Relaxed structures from a DFT study of a free-standing (001) film of 6 cation layers cut from polar orthorhombic (Pca21) ZrO2; polar axis c, with 2 × (F⁻ added on the positive face and O replaced by F on the negative face) per 27 Å² cell, faces named by its polarization as cut

They can include metastable forms, forms that only their symmetry keeps from distorting, and reference structures, such as a clean host or a free molecule. Many lattices were held, and may come from another functional. Learned potentials proposed many of the starting structures, and made any amorphous part.

A film (4 F, 22 O and 12 Zr atoms), relaxed in r2SCAN+rVV10:
38
Lattice="5.0622 0 0 0 5.2732 0 0 0 29.7" pbc="T T F"
F 3.371 1.242 7.008
F 3.74 3.791 7.171
O 0.704 0.788 7.954
Zr 2.406 5.109 8.195
Zr 4.66 2.332 8.465
O 1.269 3.463 8.704
O 3.062 1.282 9.542
O 3.547 4.032 9.737
O 0.248 1.866 10.485
Zr 2.016 2.884 10.715
Zr 4.214 0.235 11.139
O 0.918 4.502 11.351
O 2.656 1.4 12.134
O 3.174 3.931 12.342
O 4.924 0.825 13.112
Zr 1.627 5.081 13.339
Zr 3.815 2.444 13.745
O 0.517 3.463 13.969
O 2.263 1.293 14.748
O 2.78 4.033 14.949
O 4.527 1.863 15.727
Zr 1.228 2.882 15.952
Zr 3.417 0.245 16.358
O 0.119 4.5 16.586
O 1.869 1.395 17.355
O 2.387 3.926 17.564
O 4.126 0.825 18.345
Zr 0.829 5.089 18.559
Zr 3.027 2.441 18.983
O 4.794 3.46 19.216
O 1.497 1.292 19.961
O 1.981 4.042 20.158
O 3.775 1.859 20.994
Zr 0.382 2.991 21.235
Zr 2.637 0.214 21.505
O 4.337 4.534 21.749
F 1.302 1.532 22.529
F 1.671 4.082 22.692

A film (4 F, 22 O and 12 Zr atoms), relaxed in r2SCAN+rVV10:
38
Lattice="5.0622 0 0 0 5.2732 0 0 0 29.7" pbc="T T F"
F 3.507 1.306 6.998
O 3.841 3.896 7.201
F 0.871 0.965 7.73
Zr 2.606 5.059 8.133
Zr 4.624 2.533 8.389
O 1.292 3.59 8.71
O 3.147 1.319 9.495
O 3.623 4.038 9.75
O 0.37 1.814 10.383
Zr 2.048 2.905 10.697
Zr 4.278 0.299 11.128
O 0.934 4.476 11.386
O 2.713 1.434 12.112
O 3.22 3.972 12.345
O 5.002 0.914 13.068
Zr 1.679 5.111 13.333
Zr 3.86 2.489 13.743
O 0.544 3.536 14
O 2.313 1.337 14.738
O 2.825 4.073 14.956
O 4.584 1.885 15.715
Zr 1.273 2.925 15.957
Zr 3.463 0.287 16.362
O 0.156 4.527 16.607
O 1.916 1.434 17.355
O 2.432 3.967 17.572
O 4.177 0.877 18.345
Zr 0.875 5.133 18.567
Zr 3.073 2.486 18.99
O 4.835 3.512 19.231
O 1.544 1.339 19.966
O 2.027 4.087 20.167
O 3.824 1.901 21
Zr 0.428 3.039 21.245
Zr 2.683 0.26 21.513
O 4.381 4.577 21.764
F 1.355 1.581 22.537
F 1.715 4.132 22.702

A film (4 F, 22 O and 12 Zr atoms), relaxed in r2SCAN+rVV10:
38
Lattice="5.0622 0 0 0 5.2732 0 0 0 29.7" pbc="T T F"
F 3.48 1.259 6.988
O 3.807 3.851 7.194
F 0.847 0.929 7.708
Zr 2.573 5.015 8.125
Zr 4.592 2.486 8.379
O 1.254 3.555 8.706
O 3.114 1.276 9.485
O 3.587 3.992 9.746
O 0.345 1.756 10.358
Zr 2.012 2.862 10.689
Zr 4.242 0.258 11.119
O 0.888 4.417 11.391
O 2.677 1.391 12.103
O 3.179 3.934 12.347
O 4.979 0.895 13.04
Zr 1.638 5.067 13.331
Zr 3.821 2.443 13.738
O 0.485 3.521 14.02
O 2.273 1.296 14.731
O 2.777 4.026 14.969
O 4.565 1.801 15.68
Zr 1.229 2.879 15.962
Zr 3.412 0.256 16.369
O 0.071 4.428 16.66
O 1.871 1.388 17.353
O 2.373 3.931 17.597
O 4.163 0.905 18.309
Zr 0.809 5.064 18.581
Zr 3.039 2.459 19.011
O 4.706 3.565 19.341
O 1.464 1.329 19.954
O 1.936 4.045 20.215
O 3.796 1.766 20.994
Zr 0.458 2.834 21.321
Zr 2.478 0.305 21.575
F 4.204 4.391 21.992
O 1.243 1.469 22.506
F 1.57 4.061 22.712
